Relaxed structures: La3Ni8Au

One point defect at a time was put into La3Ni8Au: La vacancy (next to 3 Au, 1 La and 12 Ni); La vacancy (next to 4 La and 12 Ni). The perfect cell has 36 atoms. Its lattice was held, and the atoms relaxed.

La3Ni8Au (Cm), relaxed in r2SCAN:
{"group": "Cm", "cell": {"a": 8.762, "b": 5.059, "c": 8.866, "beta": 109.23}, "sites": [["Au", "2a", 0.1366, 0.5, 0.9098], ["La", "2a", 0.0017, 0, 0.0052], ["La", "2a", 0.0163, 0.5, 0.5489], ["La", "2a", 0.1305, 0, 0.3911], ["Ni", "2a", 0.0704, 0.5, 0.2056], ["Ni", "2a", 0.0725, 0, 0.7138], ["Ni", "2a", 0.3196, 0, 0.9589], ["Ni", "2a", 0.3205, 0.5, 0.4614], ["Ni", "4b", 0.3176, 0.2528, 0.2055], ["Ni", "4b", 0.3206, 0.2481, 0.7138]]}

La3Ni8Au (Cm), relaxed in PBEsol:
{"group": "Cm", "cell": {"a": 8.682, "b": 5.012, "c": 8.775, "beta": 109.26}, "sites": [["Au", "2a", 0.3643, 0, 0.0929], ["La", "2a", 0.369, 0.5, 0.6073], ["La", "2a", 0.4848, 0, 0.4546], ["La", "2a", 0.4975, 0.5, 0.9925], ["Ni", "2a", 0.1795, 0, 0.5386], ["Ni", "2a", 0.1802, 0.5, 0.0406], ["Ni", "2a", 0.4278, 0.5, 0.2857], ["Ni", "2a", 0.4297, 0, 0.7943], ["Ni", "4b", 0.179, 0.2512, 0.2858], ["Ni", "4b", 0.1823, 0.2474, 0.7943]]}

A neutral La vacancy (next to 4 La and 12 Ni) in La3Ni8Au (Cm), 36-atom cell, relaxed in r2SCAN:
35
Lattice="0 8.7617 0 7.5879 4.3809 0 -2.5293 -1.4603 -8.3708" pbc="T T T"
Ni 5.023 8.741 -8.094
Ni 2.525 4.412 -8.02
Ni 0.025 8.743 -8.02
Au 0.088 5.892 -7.492
Au 4.966 5.868 -7.487
Au 2.506 10.128 -7.487
Ni -1.261 3.645 -6.066
Ni 3.741 8.001 -6.138
Ni 5.055 10.228 -6.066
Ni -1.27 -0.662 -5.951
Ni 1.321 3.612 -5.951
Ni 2.473 5.856 -6.013
Ni 1.249 7.975 -6.013
Ni 0.095 1.439 -5.944
Ni 3.823 3.744 -5.944
La -0.344 5.642 -4.409
La 5.053 6.288 -4.396
La 2.914 9.994 -4.396
Ni 2.428 7.243 -3.862
Ni 0.099 2.864 -3.846
Ni 5.059 3.035 -3.846
La 0 0.004 -3.372
La 2.533 4.379 -3.372
Ni 1.277 2.177 -1.703
Ni 3.804 2.268 -1.722
Ni 0.058 4.319 -1.733
Ni 5.053 4.398 -1.703
Ni 3.716 6.544 -1.723
Ni 6.395 6.541 -1.722
Ni 1.25 6.563 -1.719
Ni 2.467 8.708 -1.723
Ni 6.299 11.034 -1.733
La 5.049 8.756 -0.486
La -0.007 0.006 -0.034
La 2.531 4.372 -0.034

A neutral La vacancy (next to 4 La and 12 Ni) in La3Ni8Au (Cm), 36-atom cell, relaxed in PBEsol:
35
Lattice="0 8.6817 0 7.5186 4.3409 0 -2.5062 -1.447 -8.2839" pbc="T T T"
Ni 4.985 8.666 -8.003
Ni 2.503 4.366 -7.941
Ni 0.02 8.667 -7.941
Au 0.072 5.829 -7.408
Au 4.939 5.808 -7.401
Au 2.487 10.055 -7.401
Ni 3.709 7.929 -6.061
Ni -1.243 3.61 -5.998
Ni 2.453 5.802 -5.952
Ni 1.238 7.905 -5.952
Ni 5.011 10.141 -5.998
Ni -1.262 -0.662 -5.897
Ni 0.083 1.431 -5.892
Ni 1.302 3.579 -5.897
Ni 3.787 3.697 -5.892
La -0.329 5.598 -4.349
La 5.006 6.212 -4.338
La 2.871 9.911 -4.338
Ni 0.093 2.84 -3.808
Ni 5.013 3.001 -3.808
Ni 2.41 7.179 -3.823
La -0.001 0.004 -3.345
La 2.509 4.338 -3.345
Ni 1.263 2.159 -1.687
Ni 3.768 2.238 -1.703
Ni 0.052 4.288 -1.713
Ni 5.008 4.355 -1.687
Ni 1.241 6.504 -1.702
Ni 3.691 6.487 -1.704
Ni 6.329 6.485 -1.703
Ni 2.451 8.635 -1.704
Ni 6.245 10.923 -1.713
La 5.004 8.677 -0.46
La -0.005 0.006 -0.058
La 2.509 4.333 -0.058
